Relaxed crystal structures

LaAgTe2 (P2/m), relaxed in r2SCAN+rVV10:
{"group": "P2/m", "cell": {"a": 7.242, "b": 4.625, "c": 7.984, "beta": 91.77}, "sites": [["Ag", "2m", 0.3612, 0, 0.3456], ["La", "1a", 0, 0, 0], ["La", "1f", 0, 0.5, 0.5], ["Te", "2m", 0.2483, 0, 0.6791], ["Te", "2n", 0.2538, 0.5, 0.1674]]}

Y2AgTe (Cmcm), relaxed in r2SCAN+rVV10:
{"group": "Cmcm", "cell": {"a": 4.157, "b": 23.769, "c": 4.348}, "sites": [["Y", "4c", 0, 0.0639, 0.25], ["Y", "4c", 0, 0.3289, 0.25], ["Ag", "4c", 0, 0.4591, 0.25], ["Te", "4c", 0, 0.1951, 0.25]]}

Ag2CdSnTe4 (I-42m), relaxed in r2SCAN+rVV10:
{"group": "I-42m", "cell": {"a": 6.415, "c": 12.946}, "sites": [["Cd", "2a", 0, 0, 0], ["Ag", "4d", 0, 0.5, 0.25], ["Sn", "2b", 0, 0, 0.5], ["Te", "8i", 0.2542, 0.2542, 0.1287]]}
